Crystal record: Li2Ag2TiS4 (C222)

Li2Ag2TiS4 was modelled from K2Ag2TiS4 (C222; itself a constructed crystal) by replacing K by Li.

We optimised the atoms and lattice with plane-wave r2SCAN in our DFT code, keeping the symmetry. For comparison we relaxed it with the hybrid HSE06 (our DFT code), PBEsol (our DFT code) and the hybrid HSE12s+SOC (our DFT code).

Computing times, on virtual CPUs of a shared AMD EPYC server
Method | k-points | One run
r2SCAN (our DFT code) | 5×5×5 | 52 s on 1 CPU
PBEsol (our DFT code) | 5×5×5 | 27 s on 1 CPU
r2SCAN+rVV10 (VASP) | 5×5×5 | not given
HSE06 (our DFT code) | 3×3×3 | 56 s on 1 CPU
HSE12s+SOC (our DFT code) | 3×3×3 | 1.7 min on 4 CPUs
PBEsol+DMFT (w2dynamics) | 6×6×6 | not given
One run is the wall time to compute the 9-atom cell from scratch, at fixed geometry with those k-points, plus any analysis of its bands, orbitals and charges, which differs between methods. Semilocal runs correct the energies, forces and stresses of HSE06 (our DFT code) and HSE12s+SOC (our DFT code) for a coarse k-mesh, and a single run's time leaves them out. DMFT's k-points and times are for primitive cells, which can have fewer atoms, and one run covers its bands and all the iterations of its loop.

An atom moved by 1.0 Å as the cell relaxed, so its bonds may not be those that it was built with. A machine-learned potential finds that this structure, once disturbed, distorts and gains at least 108 meV per atom. The formation energy's elemental references include the S8 molecule. HSE12s is a refit of the screened hybrid HSE06, with more exact exchange of half the range. The HSE06 k-mesh is coarse, which can put its gap about 0.05 eV off.

The crystal is orthorhombic (C222). Its primitive cell in POSCAR format:
Li2Ag2TiS4
1.0
2.9561 -6.2351 0
2.9561 6.2351 0
0 0 5.9707
S Li Ti Ag
4 2 1 2
Direct
0.8278 0.602 0.7857
0.1722 0.398 0.7857
0.602 0.8278 0.2143
0.398 0.1722 0.2143
0 0.5 0.0766
0.5 0 0.9234
0.5 0.5 0
0 0 0
0.5 0.5 0.5

Property | r2SCAN | HSE06 | PBEsol | HSE12s+SOC
Band gap (eV) | 1.73 | 2.54 | 1.41 | 2.59
Formation energy (eV/atom) | −0.933 | −0.920 | −0.815 | n/a
Volume per atom (Å³) | 24.46 | 25.35 | 22.79 | 25.72
Harmonic-mean electron mass (m_e) | 1.569 | n/a | 1.361 | 0.751
Harmonic-mean hole mass (m_e) | 0.77 | 0.75 | 0.71 | 0.76
Long-wavelength refractive index | 2.12 | n/a | 2.32 | n/a
Highest TO phonon at Γ (cm⁻¹) | 427 | 435 | 425 | 443

In r2SCAN the gap is indirect; the valence edge is mainly S p and Ag d; the conduction edge is mainly Ti d. Dynamical mean-field theory (PBEsol+DMFT in w2dynamics; U = 3.7 eV and J = 0.57 eV on Ti d; a static U of 3 eV on S p) describes the paramagnet at 600 K. Such results depend on U and J, and a gap is typically 0.6 eV off. The paramagnet is an insulator, whose states are 1% Ti d just below the gap and 73% just above. It has a gap of about 1.5 eV and no large unscreened d moment.

At 0 K, r2SCAN finds it unstable, with imaginary vibration at the zone centre (down to 156i cm⁻¹).